Relaxed structures: Al0.625Ga0.375N/GaN on Al0.3125Ga0.6875N(10−10)

Each layer is strained to the substrate's lattice, and an alloy is one quasirandom cell.

Bulk Al0.625Ga0.375N, strained in its (10-10) plane (10 Al, 6 Ga and 16 N atoms), relaxed in r2SCAN+rVV10:
32
Lattice="10.23 0 0 0 6.314 0 0 -3.157 5.3889" pbc="T T T"
N 0.696 1.578 0.911
Al 3.815 1.578 0.902
N 5.737 1.579 0.942
Ga 8.96 1.578 0.911
N 0.696 4.735 0.911
Al 3.815 4.735 0.902
N 5.737 4.736 0.942
Ga 8.96 4.735 0.911
N 3.188 0 1.749
N 3.188 3.157 1.749
Al 1.283 0 1.795
Al 6.372 0 1.788
N 8.279 0 1.827
Al 1.283 3.157 1.795
Al 6.372 3.157 1.788
N 8.279 3.157 1.827
N 0.652 0 3.591
Ga 3.815 -0.001 3.596
N 5.769 0.001 3.565
Al 8.965 0 3.587
N 0.652 3.157 3.591
Ga 3.815 3.156 3.596
N 5.769 3.158 3.565
Al 8.965 3.157 3.587
N 8.374 -1.578 4.446
N 8.374 1.579 4.446
Al 1.257 -1.579 4.486
N 3.16 -1.579 4.523
Ga 6.403 -1.577 4.492
Al 1.257 1.578 4.486
N 3.16 1.578 4.523
Ga 6.403 1.58 4.492

Bulk GaN, strained in its (10-10) plane (GaN), relaxed in r2SCAN+rVV10:
{"group": "Cmc2_1", "cell": {"a": 3.157, "b": 5.547, "c": 5.115}, "sites": [["Ga", "4a", 0, 0.3339, 0.2481], ["N", "4a", 0, 0.3347, 0.6269]]}

A superlattice of the two layers (20 Al, 44 Ga and 64 N atoms), relaxed in r2SCAN:
128
Lattice="10.23 0 0 0 6.314 0 0 0 21.8725" pbc="T T T"
Al 3.824 1.578 0.895
N 5.735 1.578 0.936
Ga 8.945 1.579 0.916
Al 3.824 4.735 0.895
N 5.735 4.735 0.936
Ga 8.945 4.736 0.916
N 0.677 1.579 0.951
N 0.677 4.736 0.951
N 3.182 0 1.735
N 3.182 3.157 1.735
Al 1.278 0 1.809
Al 6.368 0 1.783
N 8.272 0 1.833
Al 1.278 3.157 1.809
Al 6.368 3.157 1.783
N 8.272 3.157 1.833
N 0.645 0 3.6
Ga 3.806 0 3.589
N 5.76 0 3.56
Al 8.958 0 3.589
N 0.645 3.157 3.6
Ga 3.806 3.157 3.589
N 5.76 3.157 3.56
Al 8.958 3.157 3.589
N 8.366 1.578 4.448
N 8.366 4.735 4.448
Al 1.247 1.579 4.49
N 3.151 1.579 4.516
Ga 6.395 1.578 4.489
Al 1.247 4.736 4.49
N 3.151 4.736 4.516
Ga 6.395 4.735 4.489
N 0.688 1.579 6.301
Al 3.806 1.579 6.284
N 5.726 1.579 6.327
Ga 8.951 1.579 6.302
N 0.688 4.736 6.301
Al 3.806 4.736 6.284
N 5.726 4.736 6.327
Ga 8.951 4.736 6.302
N 3.179 0 7.13
N 3.179 3.157 7.13
Al 1.274 0 7.18
Al 6.361 0 7.175
N 8.268 0 7.218
Al 1.274 3.157 7.18
Al 6.361 3.157 7.175
N 8.268 3.157 7.218
N 0.639 0 8.972
Ga 3.809 0 8.975
N 5.762 0 8.952
Al 8.956 0 8.977
N 0.639 3.157 8.972
Ga 3.809 3.157 8.975
N 5.762 3.157 8.952
Al 8.956 3.157 8.977
N 8.371 1.579 9.84
N 8.371 4.736 9.84
Al 1.238 1.579 9.86
N 3.134 1.579 9.884
Ga 6.408 1.579 9.875
Al 1.238 4.736 9.86
N 3.134 4.736 9.884
Ga 6.408 4.736 9.875
N 0.668 1.579 11.657
Ga 3.821 1.579 11.703
N 5.769 1.579 11.702
Ga 8.958 1.579 11.699
N 0.668 4.736 11.657
Ga 3.821 4.736 11.703
N 5.769 4.736 11.702
Ga 8.958 4.736 11.699
Ga 1.275 0 12.613
N 3.214 0 12.644
Ga 6.388 0 12.636
N 8.33 0 12.631
Ga 1.275 3.157 12.613
N 3.214 3.157 12.644
Ga 6.388 3.157 12.636
N 8.33 3.157 12.631
N 0.656 0 14.457
Ga 3.833 0 14.479
N 5.773 0 14.474
Ga 8.948 0 14.472
N 0.656 3.157 14.457
Ga 3.833 3.157 14.479
N 5.773 3.157 14.474
Ga 8.948 3.157 14.472
Ga 1.276 1.578 15.397
N 3.214 1.578 15.413
Ga 6.391 1.578 15.407
N 8.329 1.578 15.408
Ga 1.276 4.735 15.397
N 3.214 4.735 15.413
Ga 6.391 4.735 15.407
N 8.329 4.736 15.408
N 0.658 1.578 17.24
N 5.773 1.578 17.246
Ga 8.95 1.578 17.247
N 0.658 4.735 17.24
N 5.773 4.735 17.246
Ga 8.95 4.735 17.247
Ga 3.833 1.578 17.252
Ga 3.833 4.735 17.252
Ga 1.277 0 18.18
N 3.215 0 18.188
Ga 6.393 0 18.18
N 8.332 0 18.182
Ga 1.277 3.157 18.18
N 3.215 3.157 18.188
Ga 6.393 3.157 18.18
N 8.332 3.157 18.182
N 0.663 0 20.025
Ga 3.832 0 20.028
N 5.772 0 20.018
Ga 8.951 0 20.021
N 0.663 3.157 20.025
Ga 3.832 3.157 20.028
N 5.772 3.157 20.018
Ga 8.951 3.157 20.021
Ga 1.287 1.579 20.966
N 3.234 1.578 20.981
Ga 6.382 1.578 20.957
N 8.327 1.578 20.953
Ga 1.287 4.736 20.966
N 3.234 4.735 20.981
Ga 6.382 4.735 20.957
N 8.327 4.735 20.953
